Relaxed structures from a DFT study of an O vacancy in a stack of monoclinic ZrO2(010) between TiN(001) electrodes with 5.5 more O per nm²

They can include metastable forms and reference structures, such as a clean host or a free molecule. Learned potentials proposed many of the starting structures, and made any amorphous part.

A periodic cell (N60O123Ti60Zr56, net moment 1 μB), relaxed in HSE06:
299
Lattice="10.6607 0 0 3.6445 10.1684 0 0.5174 -0.2549 30.6042" pbc="T T T"
Ti 4.978 3.646 0.019
Ti 3.359 6.176 0.016
Ti 8.303 9.227 0.024
N 11.184 2.299 0.146
Ti 9.863 6.651 0.091
Ti 5.817 7.694 0.056
N 6.139 9.855 0.12
N 8.926 0.426 0.21
N 4.842 1.318 0.171
N 7.201 3.054 0.191
N 3.043 3.927 0.222
N 5.394 5.638 0.209
N 11.95 6.412 0.163
N 3.665 8.16 0.215
N 10.22 8.949 0.24
N 9.55 4.704 0.265
N 7.845 7.245 0.252
N 0.359 0.094 2.236
Ti 8.956 0.519 2.214
N 6.868 0.941 2.204
Ti 4.8 1.354 2.194
N 2.727 1.771 2.207
Ti 11.289 2.157 2.156
N 9.242 2.609 2.212
N 5.102 3.486 2.177
N 11.646 4.306 2.169
N 7.485 5.159 2.236
N 3.357 6.049 2.188
N 9.897 6.827 2.224
N 5.748 7.736 2.204
Ti 3.676 8.241 2.232
N 12.275 8.552 2.199
N 8.138 9.396 2.165
Ti 6.062 9.922 2.203
Ti 7.208 3.025 2.251
Ti 3.001 3.811 2.26
Ti 9.592 4.674 2.297
Ti 5.389 5.598 2.301
Ti 11.968 6.432 2.283
Ti 7.838 7.263 2.312
Ti 10.213 9.001 2.297
N 8.936 0.513 4.344
N 4.793 1.354 4.325
Ti 2.726 1.758 4.339
N 11.332 2.194 4.318
N 7.184 3.051 4.327
Ti 5.099 3.477 4.322
N 3.05 3.89 4.332
Ti 11.666 4.275 4.306
Ti 7.48 5.161 4.344
Ti 3.373 6.028 4.302
N 11.953 6.422 4.338
Ti 9.88 6.848 4.344
Ti 5.752 7.728 4.318
N 3.673 8.148 4.347
Ti 8.146 9.405 4.286
N 6.055 9.835 4.331
Ti 0.32 0.107 4.385
Ti 6.887 0.931 4.359
Ti 9.261 2.6 4.353
N 9.573 4.722 4.35
N 5.431 5.606 4.352
N 7.817 7.282 4.37
Ti 12.259 8.579 4.355
N 10.201 8.974 4.357
Ti 8.912 0.563 6.439
N 2.739 1.769 6.427
Ti 7.226 3.043 6.396
N 5.131 3.486 6.441
Ti 3.019 3.887 6.416
Ti 9.613 4.686 6.398
Ti 5.396 5.649 6.402
Ti 11.995 6.395 6.392
Ti 7.802 7.323 6.422
Ti 3.683 8.116 6.434
Ti 10.149 8.984 6.422
N 0.31 0.101 6.5
N 6.862 0.942 6.499
Ti 4.79 1.31 6.452
Ti 11.32 2.224 6.456
N 9.262 2.614 6.492
N 11.655 4.305 6.5
N 7.508 5.161 6.462
N 3.362 6.027 6.484
N 9.893 6.828 6.483
N 5.727 7.737 6.503
N 12.268 8.565 6.5
N 8.117 9.407 6.462
Ti 6.083 9.834 6.486
N 4.836 1.487 8.393
N 3.116 3.844 8.412
N 5.448 5.598 8.418
N 11.954 6.467 8.412
N 5.886 9.887 8.426
N 11.363 2.182 8.451
N 7.2 3.05 8.5
Ti 5.112 3.521 8.547
N 9.575 4.696 8.451
N 7.872 7.268 8.506
N 10.184 8.927 8.46
N 8.892 0.581 8.58
Ti 9.956 6.658 8.625
N 3.645 8.113 8.561
Ti 0.28 0.212 8.68
Ti 6.905 1.052 8.653
Ti 7.455 5.154 8.693
Ti 12.244 8.481 8.655
Ti 5.645 7.744 8.763
Ti 11.747 4.232 8.922
Ti 3.324 5.99 8.892
Ti 2.919 1.578 9.024
Ti 9.305 2.722 9.012
Ti 8.354 9.088 9.045
O 3.772 0.294 10.214
O 2.086 5.101 10.308
O 5.081 3.423 10.527
O 10.647 3.555 10.466
O 7.496 5.072 10.512
O 10.163 6.24 10.518
O 6.041 8.092 10.489
O 10.685 0.578 10.611
O 6.772 0.853 10.586
O 4.273 6.12 10.594
O 11.994 8.617 10.554
O 2.464 2.408 10.662
O 8.966 8.569 10.772
O 8.523 2.546 10.942
Zr 8.756 0.315 11.459
Zr 3.525 4.43 11.539
Zr 9.133 4.651 11.545
Zr 6.407 2.528 11.827
Zr 11.517 2.155 11.923
Zr 10.596 7.601 11.955
Zr 7.894 9.794 11.956
Zr 5.219 7.218 12.104
O 4.865 1.314 12.785
O 9.097 6.292 12.837
O 3.657 6.076 12.943
O 10.013 1.124 12.962
O 2.264 3.582 13.049
O 12.048 8.876 13.047
O 10.331 3.638 13.125
O 4.978 3.699 13.121
O 7.653 3.718 13.1
O 6.751 8.624 13.136
O 2.118 0.987 13.157
O 7.459 1.133 13.158
O 4.168 8.575 13.167
O 9.407 8.828 13.244
O 11.646 6.333 13.319
O 6.385 6.191 13.381
Zr 3.576 2.296 14.121
Zr 13.305 7.405 14.082
Zr 8.913 2.345 14.165
Zr 8.033 7.323 14.191
Zr 6.192 4.554 14.592
Zr 11.577 4.646 14.563
Zr 5.36 9.621 14.556
Zr 10.757 9.714 14.618
O 3.443 0.577 15.282
O 8.727 0.672 15.411
O 2.515 5.729 15.384
O 7.854 5.692 15.401
O 2.138 3.214 15.662
O 4.768 3.21 15.663
O 7.432 3.208 15.715
O 10.134 3.26 15.727
O 3.885 8.324 15.69
O 6.558 8.3 15.727
O 9.247 8.284 15.719
O 11.907 8.346 15.709
O 0.778 0.618 15.977
O 6.072 0.635 15.997
O 5.221 5.692 16.029
O 10.542 5.719 15.997
Zr 3.545 4.625 16.742
Zr 8.851 4.632 16.729
Zr 8.024 9.68 16.75
Zr 13.372 9.704 16.762
Zr 11.591 2.269 17.15
Zr 6.182 2.299 17.21
Zr 5.319 7.393 17.212
Zr 10.662 7.396 17.205
O 4.467 1.228 17.91
O 9.848 1.35 17.925
O 3.635 6.31 17.951
O 9.008 6.26 17.979
O 2.249 3.69 18.246
O 4.986 3.686 18.328
O 7.73 3.671 18.279
O 4.114 8.8 18.331
O 6.785 8.76 18.261
O 9.446 8.756 18.335
O 12.121 8.784 18.255
O 1.837 1.211 18.636
O 6.307 6.293 18.65
O 7.109 1.2 18.666
O 11.641 6.3 18.655
Zr 8.806 2.229 19.427
Zr 3.53 2.3 19.378
Zr 8.003 7.38 19.383
Zr 13.347 7.416 19.378
Zr 6.248 4.598 19.838
Zr 10.689 9.644 19.84
Zr 5.397 9.678 19.828
Zr 11.644 4.649 19.873
O 3.466 0.59 20.527
O 8.766 0.552 20.543
O 7.95 5.67 20.543
O 2.641 5.682 20.55
O 10.137 3.27 20.696
O 2.154 3.216 20.946
O 4.805 3.205 20.868
O 3.95 8.29 20.87
O 6.607 8.292 20.937
O 9.27 8.281 20.875
O 11.937 8.272 20.929
O 7.468 3.204 20.97
O 0.77 0.603 21.24
O 6.128 0.574 21.283
O 5.305 5.662 21.29
O 10.63 5.677 21.301
Zr 3.607 4.573 22.025
Zr 8.921 4.588 22.001
Zr 8.052 9.669 22.006
Zr 13.402 9.659 22.007
Zr 11.538 2.302 22.435
Zr 10.676 7.39 22.444
Zr 6.195 2.304 22.451
Zr 5.359 7.376 22.46
O 4.493 1.213 23.141
O 8.954 6.302 23.143
O 9.814 1.224 23.151
O 3.643 6.296 23.156
O 2.326 3.696 23.494
O 7.671 3.692 23.536
O 10.329 3.693 23.478
O 6.787 8.741 23.481
O 4.114 8.763 23.52
O 9.451 8.767 23.525
O 12.117 8.767 23.463
O 4.995 3.681 23.555
O 1.83 1.215 23.801
O 7.171 1.243 23.868
O 6.285 6.283 23.925
O 11.641 6.301 23.882
Zr 3.523 2.295 24.603
Zr 8.891 2.317 24.635
Zr 7.987 7.341 24.612
Zr 13.319 7.349 24.607
Zr 5.334 9.711 25.041
Zr 10.705 9.7 24.984
Zr 6.28 4.562 25.127
Zr 11.602 4.619 25.093
O 3.35 0.597 25.725
O 8.669 0.677 25.848
O 7.925 5.702 25.829
O 2.612 5.673 25.87
O 10.197 3.28 26.025
O 3.866 8.289 26.048
O 4.816 3.134 26.089
O 2.181 3.17 26.145
O 9.241 8.269 26.07
O 11.91 8.374 26.091
O 6.52 8.334 26.204
O 5.91 0.532 26.335
O 11.276 0.66 26.318
O 7.507 3.227 26.309
O 10.576 5.813 26.427
O 5.201 5.599 26.477
Zr 7.962 9.621 27.183
Zr 13.341 9.66 27.24
Zr 3.611 4.421 27.32
Zr 9.085 4.658 27.295
Zr 6.18 2.12 27.578
Zr 5.126 7.322 27.562
Zr 10.613 7.635 27.626
Zr 11.573 2.25 27.659
O 4.432 1.072 28.378
O 4.221 8.939 28.465
O 10.048 3.316 28.58
O 2.065 3.79 28.644
O 12.265 8.408 28.646
O 2.054 0.867 28.727
O 7.402 1.016 28.724
O 10.197 0.969 28.681
O 5.239 3.495 28.719
O 3.9 5.995 28.678
O 9.15 8.75 28.657
O 7.805 4.826 28.8
O 10.176 6.17 28.842
O 6.545 7.576 28.843
Ti 0.7 -0.076 29.943
Ti 3.401 1.171 30.065
Ti 9.798 2.491 30.297
Ti 7.376 0.82 30.507
Ti 12.319 4.03 30.558
Ti 7.938 4.911 30.566
Ti 12.653 8.313 30.596

A periodic cell (N60O123Ti60Zr56, net moment 0.5 μB), relaxed in HSE06:
299
Lattice="10.6607 0 0 3.6445 10.1684 0 0.5174 -0.2549 30.6042" pbc="T T T"
Ti 4.981 3.639 0.039
Ti 3.366 6.171 0.035
Ti 12.15 8.558 0.02
Ti 8.311 9.232 0.049
N 11.205 2.281 0.142
Ti 9.868 6.645 0.1
Ti 5.823 7.69 0.062
N 6.137 9.853 0.123
N 8.935 0.432 0.212
N 4.844 1.313 0.17
N 7.209 3.045 0.187
N 3.052 3.923 0.223
N 5.403 5.633 0.209
N 11.954 6.409 0.162
N 3.672 8.162 0.213
N 10.226 8.946 0.238
N 9.559 4.695 0.262
N 7.851 7.239 0.252
N 0.362 0.092 2.231
Ti 8.967 0.52 2.217
N 6.877 0.934 2.201
Ti 4.803 1.345 2.195
N 2.733 1.768 2.2
Ti 11.301 2.146 2.16
N 9.251 2.601 2.206
Ti 7.211 3.02 2.249
N 5.108 3.481 2.171
N 11.655 4.299 2.165
N 7.49 5.151 2.231
N 3.364 6.046 2.186
N 9.902 6.821 2.219
N 5.755 7.729 2.202
Ti 3.689 8.239 2.241
N 12.28 8.549 2.193
N 8.146 9.39 2.162
Ti 6.07 9.914 2.21
Ti 3.014 3.803 2.263
Ti 9.588 4.668 2.293
Ti 5.406 5.596 2.3
Ti 11.97 6.426 2.284
Ti 7.845 7.258 2.31
Ti 10.216 8.999 2.295
N 8.942 0.51 4.344
N 4.8 1.349 4.322
Ti 2.737 1.755 4.332
N 11.338 2.19 4.316
Ti 9.263 2.602 4.348
N 7.191 3.046 4.325
Ti 5.109 3.468 4.316
N 3.053 3.885 4.332
Ti 11.668 4.279 4.299
Ti 7.491 5.149 4.341
N 5.436 5.6 4.35
Ti 3.37 6.026 4.302
N 11.958 6.419 4.341
Ti 9.894 6.84 4.338
Ti 5.748 7.723 4.32
N 3.679 8.143 4.344
Ti 12.268 8.567 4.344
Ti 8.149 9.403 4.278
N 6.061 9.831 4.329
Ti 0.326 0.099 4.385
Ti 6.892 0.931 4.357
N 9.578 4.718 4.351
N 7.821 7.275 4.367
N 10.207 8.969 4.356
Ti 8.921 0.565 6.44
Ti 4.793 1.301 6.444
N 2.747 1.762 6.421
Ti 11.329 2.219 6.449
Ti 7.229 3.038 6.394
N 5.131 3.481 6.439
Ti 3.022 3.873 6.407
Ti 9.613 4.68 6.408
Ti 5.406 5.64 6.396
Ti 11.989 6.392 6.393
Ti 7.806 7.321 6.415
Ti 3.685 8.12 6.424
Ti 10.153 8.984 6.419
N 0.317 0.098 6.502
N 6.867 0.941 6.495
N 9.269 2.61 6.491
N 11.662 4.301 6.503
N 7.506 5.159 6.458
N 3.365 6.021 6.488
N 9.893 6.83 6.475
N 5.729 7.73 6.501
N 12.269 8.563 6.494
N 8.123 9.401 6.463
Ti 6.088 9.832 6.471
N 4.846 1.467 8.387
N 11.41 2.163 8.45
N 3.114 3.807 8.412
N 9.568 4.729 8.438
N 5.458 5.587 8.414
N 11.935 6.486 8.405
N 5.899 9.875 8.418
N 7.193 3.045 8.494
Ti 5.1 3.521 8.537
N 7.873 7.274 8.502
N 10.18 8.933 8.453
Ti 0.302 0.212 8.637
N 8.893 0.555 8.569
Ti 6.911 1.062 8.639
Ti 9.944 6.662 8.611
N 3.642 8.127 8.557
Ti 12.253 8.472 8.648
Ti 7.452 5.146 8.681
Ti 5.641 7.734 8.749
Ti 11.763 4.227 8.903
Ti 3.336 5.988 8.864
Ti 2.911 1.594 9.01
Ti 9.325 2.687 9.026
Ti 8.344 9.112 9.011
O 3.758 0.307 10.21
O 2.074 5.107 10.293
O 5.077 3.402 10.524
O 10.647 3.556 10.468
O 7.485 5.053 10.514
O 10.151 6.241 10.522
O 6.03 8.085 10.486
O 10.667 0.606 10.617
O 6.781 0.854 10.595
O 4.287 6.084 10.602
O 11.988 8.616 10.562
O 2.465 2.422 10.68
O 8.965 8.581 10.765
O 8.525 2.538 11
Zr 8.757 0.316 11.461
Zr 3.499 4.405 11.507
Zr 9.123 4.651 11.532
Zr 6.412 2.529 11.807
Zr 11.494 2.155 11.904
Zr 10.578 7.613 11.931
Zr 7.888 9.798 11.933
Zr 5.201 7.193 12.075
O 4.865 1.307 12.789
O 9.077 6.292 12.837
O 3.626 6.067 12.944
O 10.014 1.115 12.994
O 2.115 0.98 13.149
O 2.243 3.583 13.056
O 10.308 3.638 13.148
O 4.954 3.696 13.115
O 7.631 3.724 13.12
O 4.156 8.563 13.148
O 6.745 8.627 13.128
O 12.037 8.877 13.061
O 7.454 1.136 13.185
O 9.397 8.829 13.249
O 11.622 6.331 13.324
O 6.367 6.193 13.375
Zr 3.566 2.291 14.097
Zr 13.289 7.392 14.062
Zr 8.898 2.345 14.162
Zr 8.02 7.331 14.168
Zr 5.352 9.597 14.505
Zr 6.156 4.55 14.566
Zr 11.561 4.651 14.551
Zr 10.74 9.72 14.609
O 3.41 0.589 15.297
O 8.712 0.688 15.449
O 2.478 5.74 15.406
O 7.794 5.719 15.409
O 2.135 3.213 15.65
O 4.745 3.215 15.665
O 7.405 3.222 15.71
O 3.845 8.323 15.685
O 6.529 8.303 15.718
O 9.221 8.283 15.726
O 11.886 8.36 15.726
O 10.134 3.281 15.79
O 0.765 0.577 15.961
O 6.046 0.641 15.991
O 5.178 5.698 16.022
O 10.493 5.733 15.984
Zr 3.52 4.634 16.74
Zr 8.783 4.664 16.687
Zr 7.999 9.687 16.741
Zr 13.34 9.684 16.75
Zr 11.635 2.179 17.072
Zr 6.155 2.302 17.2
Zr 5.302 7.393 17.202
Zr 10.64 7.392 17.197
O 4.457 1.231 17.917
O 9.882 1.53 17.941
O 9.015 6.221 18.003
O 3.623 6.316 17.969
O 2.134 3.698 18.25
O 4.941 3.692 18.329
O 7.716 3.673 18.275
O 9.432 8.734 18.339
O 4.098 8.822 18.322
O 6.775 8.752 18.257
O 12.115 8.802 18.262
O 1.869 1.179 18.597
O 6.3 6.287 18.635
O 7.086 1.174 18.65
O 11.645 6.308 18.657
Zr 3.511 2.303 19.385
Zr 7.991 7.377 19.386
Zr 13.354 7.453 19.383
Zr 8.726 2.196 19.47
Zr 6.237 4.603 19.837
Zr 10.665 9.62 19.849
Zr 5.401 9.678 19.831
Zr 11.71 4.723 19.929
O 3.455 0.606 20.539
O 10.127 3.367 20.483
O 7.933 5.678 20.547
O 8.743 0.535 20.557
O 2.661 5.724 20.597
O 4.811 3.208 20.866
O 3.955 8.304 20.865
O 6.608 8.299 20.934
O 9.262 8.28 20.879
O 11.934 8.267 20.93
O 2.169 3.234 20.965
O 7.47 3.204 20.974
O 0.758 0.624 21.214
O 6.122 0.576 21.277
O 5.313 5.667 21.294
O 10.637 5.699 21.327
Zr 8.931 4.609 21.996
Zr 8.052 9.673 22.021
Zr 13.409 9.655 22.028
Zr 3.636 4.567 22.064
Zr 6.201 2.302 22.465
Zr 11.573 2.278 22.459
Zr 5.371 7.375 22.478
Zr 10.681 7.405 22.471
O 4.5 1.219 23.147
O 9.828 1.225 23.145
O 8.953 6.307 23.144
O 3.662 6.297 23.174
O 10.345 3.688 23.419
O 2.345 3.69 23.512
O 7.686 3.696 23.528
O 6.793 8.742 23.482
O 4.122 8.77 23.517
O 9.453 8.777 23.531
O 12.124 8.771 23.466
O 5.01 3.686 23.558
O 1.846 1.204 23.802
O 7.18 1.241 23.863
O 6.295 6.286 23.93
O 11.649 6.303 23.885
Zr 3.539 2.295 24.635
Zr 8.896 2.325 24.643
Zr 7.991 7.348 24.635
Zr 13.325 7.349 24.631
Zr 10.71 9.707 25.006
Zr 6.296 4.565 25.146
Zr 11.62 4.626 25.104
Zr 5.339 9.704 25.064
O 3.354 0.593 25.731
O 8.678 0.68 25.843
O 7.94 5.704 25.834
O 2.62 5.674 25.871
O 10.208 3.293 25.999
O 4.835 3.133 26.09
O 3.877 8.292 26.051
O 9.253 8.276 26.074
O 11.919 8.377 26.091
O 2.197 3.166 26.151
O 6.531 8.329 26.203
O 5.915 0.54 26.34
O 11.284 0.666 26.318
O 7.521 3.22 26.3
O 10.596 5.818 26.427
O 5.211 5.6 26.479
Zr 7.97 9.622 27.209
Zr 9.113 4.664 27.314
Zr 13.348 9.664 27.263
Zr 3.635 4.408 27.356
Zr 6.193 2.12 27.598
Zr 5.13 7.319 27.58
Zr 10.626 7.64 27.644
Zr 11.6 2.242 27.678
O 4.446 1.081 28.38
O 4.232 8.941 28.462
O 10.062 3.309 28.572
O 2.079 3.784 28.647
O 12.278 8.406 28.645
O 2.074 0.851 28.723
O 7.419 1.004 28.72
O 10.211 0.97 28.689
O 5.237 3.504 28.709
O 3.909 5.994 28.682
O 9.161 8.751 28.657
O 7.809 4.811 28.795
O 10.171 6.162 28.836
O 6.559 7.578 28.841
Ti 0.712 -0.089 29.97
Ti 3.394 1.171 30.084
Ti 9.811 2.466 30.299
Ti 7.389 0.811 30.511
Ti 12.322 4.031 30.585
Ti 7.947 4.899 30.566

A periodic cell (N60O123Ti60Zr56), relaxed in HSE06:
299
Lattice="10.6607 0 0 3.6445 10.1684 0 0.5174 -0.2549 30.6042" pbc="T T T"
Ti 4.98 3.648 0.003
Ti 5.814 7.694 0.049
N 11.167 2.313 0.15
Ti 9.865 6.657 0.082
N 6.152 9.854 0.115
N 8.919 0.419 0.206
N 4.846 1.321 0.173
N 7.199 3.058 0.192
N 3.04 3.924 0.219
N 5.39 5.638 0.21
N 11.95 6.412 0.163
N 3.665 8.148 0.22
N 10.219 8.944 0.24
N 9.544 4.709 0.267
N 7.843 7.247 0.25
Ti 11.282 2.162 2.149
N 0.36 0.091 2.237
Ti 8.95 0.515 2.207
N 6.865 0.942 2.204
Ti 4.804 1.356 2.19
N 2.725 1.77 2.212
N 9.237 2.613 2.217
N 5.101 3.484 2.182
N 11.641 4.309 2.174
N 7.485 5.16 2.24
N 3.352 6.047 2.191
N 9.897 6.827 2.228
N 5.744 7.738 2.206
Ti 3.673 8.239 2.219
N 12.274 8.549 2.203
N 8.134 9.398 2.17
Ti 6.063 9.922 2.193
Ti 7.21 3.028 2.251
Ti 2.994 3.814 2.258
Ti 9.597 4.677 2.296
Ti 5.38 5.597 2.303
Ti 11.972 6.431 2.281
Ti 7.834 7.263 2.313
Ti 10.21 8.998 2.296
N 8.934 0.51 4.343
N 4.791 1.352 4.325
Ti 2.718 1.76 4.342
N 11.331 2.191 4.319
N 7.18 3.051 4.33
Ti 5.091 3.485 4.325
N 3.049 3.887 4.334
Ti 11.667 4.267 4.312
Ti 7.473 5.169 4.344
Ti 3.378 6.02 4.304
N 11.95 6.423 4.338
Ti 9.871 6.854 4.345
Ti 5.758 7.721 4.317
N 3.671 8.147 4.35
Ti 8.151 9.396 4.293
N 6.053 9.834 4.33
Ti 0.314 0.114 4.381
Ti 6.889 0.923 4.356
Ti 9.264 2.591 4.353
N 9.57 4.723 4.352
N 5.431 5.605 4.354
N 7.815 7.283 4.373
Ti 12.249 8.586 4.358
N 10.198 8.973 4.358
Ti 8.908 0.557 6.441
N 2.738 1.766 6.424
Ti 7.228 3.044 6.4
N 5.13 3.484 6.442
Ti 3.016 3.888 6.422
Ti 9.614 4.686 6.403
Ti 5.392 5.647 6.406
Ti 11.996 6.394 6.398
Ti 7.802 7.316 6.429
Ti 3.681 8.113 6.445
Ti 10.147 8.982 6.427
N 0.309 0.098 6.491
N 6.859 0.94 6.498
Ti 4.792 1.31 6.46
Ti 11.312 2.221 6.46
N 9.259 2.613 6.487
N 11.653 4.303 6.499
N 7.509 5.157 6.462
N 3.359 6.026 6.482
N 9.893 6.824 6.483
N 5.725 7.735 6.502
N 12.267 8.562 6.498
N 8.113 9.407 6.459
Ti 6.082 9.829 6.5
N 4.837 1.492 8.396
N 3.114 3.849 8.411
N 5.445 5.597 8.423
N 11.957 6.46 8.419
N 5.875 9.886 8.43
N 11.355 2.178 8.452
N 7.199 3.048 8.501
N 9.576 4.69 8.454
N 7.872 7.257 8.511
N 10.185 8.919 8.466
N 8.889 0.58 8.576
Ti 5.113 3.519 8.565
Ti 9.963 6.646 8.649
N 3.644 8.109 8.558
Ti 0.273 0.215 8.71
Ti 6.9 1.051 8.674
Ti 7.455 5.156 8.708
Ti 12.236 8.485 8.673
Ti 5.642 7.736 8.782
Ti 11.752 4.22 8.941
Ti 3.323 5.983 8.911
Ti 2.92 1.568 9.04
Ti 9.301 2.72 9.035
Ti 8.359 9.071 9.079
O 3.781 0.284 10.219
O 2.099 5.088 10.318
O 5.079 3.432 10.53
O 10.648 3.552 10.468
O 7.502 5.072 10.515
O 10.169 6.235 10.521
O 6.05 8.095 10.491
O 10.685 0.565 10.607
O 6.768 0.853 10.581
O 2.453 2.392 10.647
O 4.272 6.144 10.594
O 11.997 8.614 10.552
O 8.96 8.56 10.779
O 8.524 2.543 10.932
Zr 8.753 0.311 11.482
Zr 3.546 4.453 11.575
Zr 9.139 4.645 11.567
Zr 11.531 2.155 11.949
Zr 6.403 2.528 11.855
Zr 10.604 7.59 11.983
Zr 7.891 9.795 11.982
Zr 5.23 7.234 12.13
O 4.868 1.318 12.791
O 9.106 6.29 12.84
O 3.677 6.079 12.948
O 10.017 1.126 12.955
O 2.274 3.575 13.043
O 12.049 8.878 13.039
O 2.131 0.981 13.149
O 7.461 1.132 13.145
O 10.344 3.636 13.116
O 4.993 3.702 13.126
O 7.666 3.714 13.097
O 6.753 8.615 13.141
O 4.166 8.583 13.173
O 9.409 8.827 13.242
O 11.659 6.334 13.313
O 6.392 6.186 13.388
Zr 3.576 2.301 14.148
Zr 13.31 7.411 14.099
Zr 8.92 2.346 14.183
Zr 8.035 7.311 14.219
Zr 6.219 4.558 14.621
Zr 11.581 4.644 14.585
Zr 5.356 9.635 14.588
Zr 10.754 9.712 14.633
O 3.445 0.578 15.283
O 8.721 0.664 15.395
O 2.531 5.727 15.372
O 7.886 5.673 15.4
O 2.142 3.221 15.665
O 4.779 3.21 15.663
O 7.453 3.194 15.723
O 10.143 3.256 15.694
O 3.904 8.303 15.69
O 6.572 8.3 15.735
O 9.258 8.291 15.716
O 11.915 8.336 15.695
O 0.757 0.623 15.959
O 6.071 0.64 15.992
O 5.239 5.685 16.039
O 10.566 5.719 16.003
Zr 3.551 4.618 16.747
Zr 8.901 4.599 16.785
Zr 8.034 9.681 16.762
Zr 13.387 9.701 16.759
Zr 6.191 2.3 17.222
Zr 11.548 2.318 17.209
Zr 5.324 7.39 17.22
Zr 10.67 7.397 17.217
O 4.475 1.227 17.916
O 9.841 1.262 17.921
O 3.632 6.307 17.936
O 8.999 6.286 17.967
O 2.271 3.692 18.243
O 12.122 8.769 18.246
O 4.984 3.686 18.329
O 7.7 3.688 18.284
O 4.123 8.785 18.333
O 6.79 8.768 18.265
O 9.452 8.776 18.333
O 1.829 1.218 18.65
O 7.139 1.213 18.649
O 6.303 6.303 18.665
O 11.627 6.302 18.664
Zr 3.525 2.303 19.373
Zr 8.877 2.287 19.376
Zr 8.011 7.388 19.382
Zr 13.338 7.39 19.378
Zr 6.248 4.598 19.835
Zr 11.581 4.59 19.823
Zr 5.394 9.68 19.823
Zr 10.718 9.677 19.823
O 3.471 0.588 20.523
O 8.8 0.566 20.522
O 2.644 5.662 20.521
O 7.953 5.676 20.541
O 10.128 3.248 20.79
O 2.135 3.207 20.934
O 4.796 3.207 20.87
O 3.95 8.287 20.872
O 6.609 8.295 20.94
O 9.277 8.289 20.871
O 11.94 8.282 20.925
O 7.463 3.219 20.973
O 0.784 0.598 21.256
O 6.136 0.584 21.279
O 5.304 5.663 21.296
O 10.622 5.67 21.29
Zr 3.583 4.588 21.99
Zr 8.911 4.59 21.995
Zr 8.056 9.673 21.99
Zr 13.397 9.674 21.979
Zr 6.193 2.315 22.434
Zr 11.526 2.318 22.422
Zr 5.352 7.384 22.445
Zr 10.674 7.386 22.415
O 4.493 1.214 23.137
O 3.633 6.3 23.147
O 8.953 6.307 23.143
O 9.813 1.226 23.158
O 2.317 3.705 23.485
O 7.666 3.698 23.545
O 10.323 3.699 23.508
O 6.787 8.747 23.483
O 4.114 8.762 23.524
O 9.452 8.767 23.521
O 12.116 8.774 23.459
O 4.992 3.681 23.559
O 1.828 1.225 23.806
O 7.17 1.25 23.866
O 6.279 6.29 23.925
O 11.638 6.307 23.88
Zr 3.521 2.3 24.578
Zr 8.893 2.317 24.619
Zr 7.987 7.343 24.591
Zr 13.318 7.359 24.582
Zr 5.334 9.718 25.021
Zr 10.707 9.7 24.959
Zr 6.273 4.566 25.106
Zr 11.593 4.62 25.075
O 3.351 0.605 25.722
O 7.918 5.709 25.827
O 8.665 0.683 25.85
O 2.608 5.678 25.869
O 10.193 3.277 26.037
O 3.86 8.292 26.046
O 4.807 3.139 26.092
O 2.172 3.177 26.14
O 9.236 8.271 26.066
O 11.906 8.379 26.089
O 6.513 8.343 26.209
O 5.912 0.533 26.328
O 11.275 0.659 26.318
O 7.502 3.238 26.318
O 10.564 5.813 26.426
O 5.195 5.602 26.475
Zr 7.961 9.628 27.156
Zr 13.338 9.663 27.218
Zr 3.592 4.437 27.286
Zr 9.065 4.657 27.272
Zr 5.124 7.328 27.543
Zr 6.179 2.125 27.557
Zr 11.558 2.259 27.637
Zr 10.608 7.632 27.603
O 4.427 1.067 28.379
O 4.213 8.94 28.469
O 10.043 3.326 28.582
O 2.058 3.797 28.641
O 12.258 8.41 28.644
O 2.041 0.885 28.732
O 7.392 1.024 28.725
O 10.188 0.974 28.672
O 5.253 3.487 28.73
O 3.896 5.997 28.675
O 9.143 8.749 28.656
O 7.809 4.839 28.803
O 10.187 6.182 28.849
O 6.534 7.567 28.845
Ti 0.689 -0.056 29.915
Ti 3.415 1.17 30.049
Ti 9.79 2.517 30.289
Ti 7.373 0.825 30.502
Ti 12.321 4.026 30.533
Ti 7.936 4.921 30.563
Ti 3.876 5.919 30.6
Ti 12.645 8.316 30.568
Ti 8.818 8.961 30.597
